Relaxed surfaces of Zr3AlN (Cmcm)

Miller indices refer to the conventional cell with roughly a = 3.4 Å, b = 11.6 Å, c = 9.0 Å. A slab's termination, or an adsorbate's site, needn't be the most stable one. Unless it was free, the lattice is the bulk crystal's, which may come from another functional.

A (010) slab with N2Zr6 beyond the crystal's formula (2 Al, 4 N and 12 Zr atoms), relaxed in r2SCAN:
18
Lattice="3.3696 0 0 0 8.9961 0 0 0 23.6951" pbc="T T F"
Zr 0 5.04 7.614
Zr 0 8.454 7.614
Zr 1.685 2.249 8.452
N 1.685 4.528 8.928
N 1.685 8.966 8.928
Zr 1.685 6.747 9.573
Zr 0 0.4 10.415
Zr 0 4.098 10.415
Al 1.685 2.249 11.832
Al 0 6.747 11.863
Zr 1.685 4.898 13.28
Zr 1.685 8.596 13.28
Zr 0 2.249 14.122
N 0 0.03 14.767
N 0 4.468 14.767
Zr 0 6.747 15.243
Zr 1.685 0.542 16.082
Zr 1.685 3.956 16.082

A (010) slab with N2Zr6 beyond the crystal's formula (6 Al, 8 N and 24 Zr atoms), relaxed in r2SCAN:
38
Lattice="3.3696 0 0 0 17.9923 0 0 0 26.4803" pbc="T T F"
Al 0 11.248 7.64
Zr 0 5.044 9.005
Zr 0 8.513 8.967
Zr 0 13.983 8.976
Zr 0 17.449 9.011
Zr 1.685 2.247 9.838
Zr 1.685 11.248 9.85
N 1.685 4.523 10.304
N 1.685 8.966 10.321
N 1.685 13.528 10.329
N 1.685 17.965 10.314
Zr 1.685 6.751 10.957
Zr 1.685 15.741 10.97
Zr 0 0.392 11.802
Zr 0 4.104 11.796
Zr 0 9.376 11.814
Zr 0 13.116 11.819
Al 1.685 2.249 13.214
Al 1.685 11.245 13.228
Al 0 6.747 13.252
Al 0 15.743 13.267
Zr 1.685 4.876 14.662
Zr 1.685 8.616 14.667
Zr 1.685 13.889 14.685
Zr 1.685 17.6 14.679
Zr 0 2.251 15.51
Zr 0 11.241 15.524
N 0 0.027 16.166
N 0 4.464 16.152
N 0 9.026 16.159
N 0 13.47 16.176
Zr 0 6.744 16.63
Zr 0 15.746 16.642
Zr 1.685 0.544 17.469
Zr 1.685 4.01 17.504
Zr 1.685 9.479 17.513
Zr 1.685 12.949 17.475
Al 1.685 6.744 18.841

A (010) slab with N2Zr12 beyond the crystal's formula (8 Al, 10 N and 36 Zr atoms), relaxed in r2SCAN:
54
Lattice="3.3696 0 0 0 17.9923 0 0 0 29.4651" pbc="T T F"
Zr 0 8.361 7.524
Zr 0 4.926 7.572
Zr 0 13.936 7.638
Zr 0 17.413 7.622
Zr 1.685 2.227 8.466
Zr 1.685 11.199 8.49
N 1.685 4.509 8.905
N 1.685 17.934 8.92
N 1.685 13.484 8.982
Zr 1.685 6.752 9.503
Zr 1.685 15.708 9.574
Zr 0 0.372 10.413
Zr 0 4.118 10.402
Zr 0 9.427 10.423
Zr 0 13.112 10.468
Al 1.685 2.247 11.848
Al 0 6.75 11.836
Al 1.685 11.231 11.882
Al 0 15.741 11.873
Zr 1.685 4.878 13.255
Zr 1.685 8.621 13.253
Zr 1.685 13.881 13.292
Zr 1.685 17.609 13.274
Zr 0 2.245 14.193
Zr 0 11.249 14.226
N 0 0 14.733
N 0 4.494 14.709
N 0 8.996 14.733
N 0 13.499 14.756
Zr 0 6.744 15.239
Zr 0 15.747 15.273
Zr 1.685 0.383 16.191
Zr 1.685 4.111 16.173
Zr 1.685 9.372 16.212
Zr 1.685 13.114 16.21
Al 0 2.251 17.593
Al 1.685 6.761 17.583
Al 0 11.242 17.629
Al 1.685 15.746 17.617
Zr 0 4.881 18.997
Zr 0 8.565 19.042
Zr 0 13.874 19.063
Zr 0 17.62 19.052
Zr 1.685 2.284 19.891
Zr 1.685 11.241 19.962
N 1.685 0.058 20.545
N 1.685 4.508 20.483
N 1.685 13.483 20.56
Zr 1.685 6.794 20.975
Zr 1.685 15.766 21
Zr 0 0.579 21.843
Zr 0 4.056 21.827
Zr 0 9.631 21.941
Zr 0 13.067 21.893

A (010) slab (4 Al, 4 N and 12 Zr atoms), relaxed in r2SCAN:
20
Lattice="3.3696 0 0 0 8.9961 0 0 0 26.4803" pbc="T T F"
Al 0 2.249 7.626
Zr 0 4.985 8.968
Zr 0 8.509 8.968
Zr 1.685 2.249 9.841
N 1.685 4.529 10.319
N 1.685 8.966 10.319
Zr 1.685 6.747 10.962
Zr 0 0.378 11.81
Zr 0 4.12 11.81
Al 1.685 2.249 13.222
Al 0 6.747 13.258
Zr 1.685 4.876 14.67
Zr 1.685 8.619 14.67
Zr 0 2.249 15.519
N 0 0.031 16.162
N 0 4.468 16.162
Zr 0 6.747 16.64
Zr 1.685 0.487 17.512
Zr 1.685 4.011 17.512
Al 1.685 6.747 18.855

A (010) slab with Al2 beyond the crystal's formula (10 Al, 8 N and 24 Zr atoms), relaxed in r2SCAN:
42
Lattice="3.3696 0 0 0 17.9923 0 0 0 26.5994" pbc="T T F"
Al 0 15.774 7.522
Al 1.685 2.428 7.741
Al 1.685 11.057 7.695
Zr 1.685 13.85 8.864
Zr 1.685 17.657 8.916
Zr 1.685 5.034 9.112
Zr 1.685 8.429 9.066
Zr 0 11.18 9.905
Zr 0 2.312 9.954
N 0 13.473 10.306
N 0 0.04 10.375
N 0 8.92 10.406
N 0 4.549 10.47
Zr 0 15.75 10.844
Zr 0 6.74 11.115
Zr 1.685 13.121 11.79
Zr 1.685 0.4 11.858
Zr 1.685 9.348 11.892
Zr 1.685 4.12 11.96
Al 0 11.261 13.205
Al 1.685 15.759 13.203
Al 0 2.233 13.396
Al 1.685 6.731 13.394
Zr 0 13.873 14.64
Zr 0 8.645 14.707
Zr 0 17.592 14.741
Zr 0 4.872 14.81
Zr 1.685 11.252 15.485
Zr 1.685 2.243 15.755
N 1.685 13.443 16.13
N 1.685 9.073 16.194
N 1.685 17.952 16.224
N 1.685 4.519 16.293
Zr 1.685 15.681 16.645
Zr 1.685 6.813 16.695
Zr 0 9.564 17.533
Zr 0 12.959 17.488
Zr 0 0.336 17.684
Zr 0 4.142 17.735
Al 0 6.935 18.905
Al 0 15.564 18.859
Al 1.685 2.218 19.078

A (010) slab with Zr2 beyond the crystal's formula (8 Al, 8 N and 26 Zr atoms), relaxed in r2SCAN:
42
Lattice="3.3696 0 0 0 17.9923 0 0 0 29.3846" pbc="T T F"
Zr 0 13.018 7.782
Al 1.685 11.053 8.906
Al 0 15.81 8.892
Zr 1.685 13.833 10.241
Zr 1.685 8.444 10.438
Zr 1.685 17.657 10.37
Zr 1.685 5.009 10.495
Zr 0 11.223 11.236
Zr 0 2.287 11.385
N 0 0.038 11.794
N 0 4.538 11.822
N 0 8.952 11.771
N 0 13.48 11.786
Zr 0 15.751 12.272
Zr 0 6.743 12.44
Zr 1.685 13.105 13.221
Zr 1.685 0.403 13.287
Zr 1.685 4.126 13.316
Zr 1.685 9.381 13.258
Al 1.685 15.735 14.623
Al 1.685 6.749 14.731
Al 0 11.243 14.654
Al 0 2.257 14.761
Zr 0 8.612 16.127
Zr 0 13.867 16.069
Zr 0 17.589 16.098
Zr 0 4.888 16.164
Zr 1.685 11.249 16.945
Zr 1.685 2.241 17.113
N 1.685 4.512 17.598
N 1.685 9.04 17.614
N 1.685 13.454 17.562
N 1.685 17.955 17.591
Zr 1.685 15.705 18
Zr 1.685 6.769 18.148
Zr 0 9.548 18.946
Zr 0 12.984 18.889
Zr 0 0.336 19.015
Zr 0 4.159 19.144
Al 1.685 2.182 20.493
Al 0 6.939 20.479
Zr 1.685 4.975 21.603

A (010) slab with Al2Zr2 beyond the crystal's formula (10 Al, 8 N and 26 Zr atoms), relaxed in r2SCAN:
44
Lattice="3.3696 0 0 0 17.9923 0 0 0 29.3846" pbc="T T F"
Zr 0 9.548 7.783
Al 0 6.787 8.896
Al 1.685 11.485 8.946
Al 1.685 2.055 9.083
Zr 1.685 4.841 10.267
Zr 1.685 8.736 10.254
Zr 1.685 14.036 10.504
Zr 1.685 17.436 10.464
Zr 0 2.188 11.305
Zr 0 11.288 11.279
N 0 4.486 11.695
N 0 9.048 11.815
N 0 13.527 11.849
N 0 17.917 11.805
Zr 0 6.765 12.235
Zr 0 15.73 12.502
Zr 1.685 4.137 13.187
Zr 1.685 0.352 13.291
Zr 1.685 9.39 13.254
Zr 1.685 13.089 13.334
Al 0 2.275 14.601
Al 1.685 6.773 14.582
Al 0 11.22 14.802
Al 1.685 15.718 14.784
Zr 0 4.904 16.051
Zr 0 8.602 16.131
Zr 0 17.64 16.094
Zr 0 13.856 16.197
Zr 1.685 2.262 16.883
Zr 1.685 11.227 17.149
N 1.685 4.465 17.535
N 1.685 0.075 17.58
N 1.685 8.945 17.569
N 1.685 13.507 17.689
Zr 1.685 6.704 18.105
Zr 1.685 15.804 18.08
Zr 0 0.556 18.921
Zr 0 3.957 18.881
Zr 0 9.256 19.131
Zr 0 13.151 19.118
Al 0 15.938 20.301
Al 0 6.508 20.438
Al 1.685 11.205 20.489
Zr 1.685 8.444 21.601

A (010) slab with Al2 beyond the crystal's formula (6 Al, 4 N and 12 Zr atoms), relaxed in r2SCAN:
22
Lattice="3.3696 0 0 0 8.9961 0 0 0 26.5994" pbc="T T F"
Al 0 6.747 7.528
Al 1.685 2.249 7.752
Zr 1.685 4.907 8.954
Zr 1.685 8.587 8.954
Zr 0 2.249 9.967
N 0 4.503 10.4
N 0 8.992 10.4
Zr 0 6.747 10.943
Zr 1.685 0.369 11.885
Zr 1.685 4.129 11.885
Al 0 2.249 13.316
Al 1.685 6.747 13.284
Zr 0 4.867 14.714
Zr 0 8.628 14.714
Zr 1.685 2.249 15.656
N 1.685 0.005 16.199
N 1.685 4.493 16.199
Zr 1.685 6.747 16.633
Zr 0 0.409 17.645
Zr 0 4.089 17.645
Al 0 6.747 18.847
Al 1.685 2.249 19.071

A (010) slab with Al2Zr6 beyond the crystal's formula (4 Al, 2 N and 12 Zr atoms), relaxed in r2SCAN:
18
Lattice="3.3696 0 0 0 8.9961 0 0 0 25.4987" pbc="T T F"
Zr 0 6.747 7.747
Zr 1.685 0.305 8.508
Zr 1.685 4.193 8.508
Al 0 2.249 9.883
Al 1.685 6.747 9.968
Zr 0 4.873 11.251
Zr 0 8.621 11.251
Zr 1.685 2.249 12.241
N 1.685 0 12.749
N 1.685 4.498 12.749
Zr 1.685 6.747 13.258
Zr 0 0.375 14.248
Zr 0 4.123 14.248
Al 1.685 2.249 15.531
Al 0 6.747 15.615
Zr 1.685 4.803 16.99
Zr 1.685 8.691 16.99
Zr 0 2.249 17.751
